Relaxed crystal structures

GdCuO3 (Pbcm), relaxed in r2SCAN:
{"group": "Pbcm", "cell": {"a": 3.815, "b": 12.327, "c": 5.315}, "sites": [["Gd", "4d", 0.7575, 0.0831, 0.25], ["Cu", "4d", 0.4129, 0.1736, 0.75], ["O", "8e", 0.2455, 0.0824, -0.013], ["O", "4c", 0.6465, 0.25, 0]]}

GdAu3O6 (C2/m), relaxed in r2SCAN:
{"group": "C2/m", "cell": {"a": 11.509, "b": 5.513, "c": 9.205, "beta": 102.55}, "sites": [["Gd", "4i", 0.3091, 0, 0.1852], ["Au", "2a", 0, 0, 0], ["Au", "4i", 0.0642, 0, 0.3299], ["Au", "4i", 0.6484, 0, 0.1662], ["Au", "2d", 0, 0.5, 0.5], ["O", "8j", 0.1319, 0.2423, 0.0078], ["O", "8j", 0.1907, 0.2386, 0.3155], ["O", "8j", 0.9443, 0.2576, 0.3386]]}

Gd3Au5O12 (C2/c), relaxed in r2SCAN:
{"group": "C2/c", "cell": {"a": 8.599, "b": 10.029, "c": 13.331, "beta": 110.57}, "sites": [["Gd", "8f", 0.1782, 0.6258, 0.0788], ["Gd", "4e", 0, 0.8799, 0.25], ["Au", "4c", 0.25, 0.25, 0], ["Au", "8f", 0.679, 0.0037, 0.3376], ["Au", "8f", 0.5788, 0.7578, 0.1658], ["O", "8f", 0.0984, 0.8078, 0.9616], ["O", "8f", 0.7615, 0.8275, 0.3016], ["O", "8f", 0.418, 0.8236, 0.634], ["O", "8f", 0.8373, 0.9218, 0.7712], ["O", "8f", 0.4887, 0.9354, 0.1021], ["O", "8f", 0.1978, 0.9228, 0.4179]]}

Gd3Au5O12 (P-1), relaxed in r2SCAN:
{"group": "P-1", "cell": {"a": 5.97, "b": 5.953, "c": 15.579, "alpha": 79.72, "beta": 80.18, "gamma": 90.15}, "sites": [["Gd", "2i", 0.4691, 0.7329, 0.0778], ["Gd", "2i", 0.8669, 0.6363, 0.25], ["Gd", "2i", 0.8067, 0.0341, 0.4224], ["Au", "1c", 0, 0.5, 0], ["Au", "1h", 0.5, 0.5, 0.5], ["Au", "2i", 0.1705, 0.1717, 0.163], ["Au", "2i", 0.6643, 0.1617, 0.171], ["Au", "2i", 0.3172, 0.8323, 0.332], ["Au", "2i", 0.3247, 0.3291, 0.3345], ["O", "2i", 0.31, 0.0842, 0.0501], ["O", "2i", 0.6844, 0.3776, 0.0523], ["O", "2i", 0.7637, 0.8737, 0.1309], ["O", "2i", 0.107, 0.4969, 0.1153], ["O", "2i", 0.0476, 0.2684, 0.2819], ["O", "2i", 0.6437, 0.9547, 0.2898], ["O", "2i", 0.54, 0.4464, 0.2172], ["O", "2i", 0.2322, 0.8459, 0.2116], ["O", "2i", 0.6027, 0.3963, 0.3842], ["O", "2i", -0.0082, 0.7378, 0.3698], ["O", "2i", 0.1306, 0.1919, 0.4481], ["O", "2i", 0.4191, 0.8162, 0.4504]]}

Gd3Au5O12 (P-1), relaxed in HSE06:
{"group": "P-1", "cell": {"a": 5.977, "b": 5.962, "c": 15.538, "alpha": 79.66, "beta": 80.26, "gamma": 90.14}, "sites": [["Gd", "2i", 0.4694, 0.7345, 0.0776], ["Gd", "2i", 0.8674, 0.639, 0.25], ["Gd", "2i", 0.8073, 0.0349, 0.4228], ["Au", "1c", 0, 0.5, 0], ["Au", "1h", 0.5, 0.5, 0.5], ["Au", "2i", 0.173, 0.1741, 0.1627], ["Au", "2i", 0.6649, 0.1621, 0.1716], ["Au", "2i", 0.3171, 0.8335, 0.3317], ["Au", "2i", 0.3263, 0.3286, 0.3345], ["O", "2i", 0.312, 0.086, 0.0508], ["O", "2i", 0.6885, 0.3774, 0.0537], ["O", "2i", 0.7612, 0.8768, 0.1316], ["O", "2i", 0.1098, 0.4953, 0.1141], ["O", "2i", 0.0533, 0.2716, 0.2807], ["O", "2i", 0.6407, 0.9553, 0.2895], ["O", "2i", 0.542, 0.4433, 0.2184], ["O", "2i", 0.2321, 0.8513, 0.212], ["O", "2i", 0.5994, 0.395, 0.3853], ["O", "2i", -0.0056, 0.7419, 0.3691], ["O", "2i", 0.1327, 0.1906, 0.447], ["O", "2i", 0.4184, 0.8123, 0.4497]]}
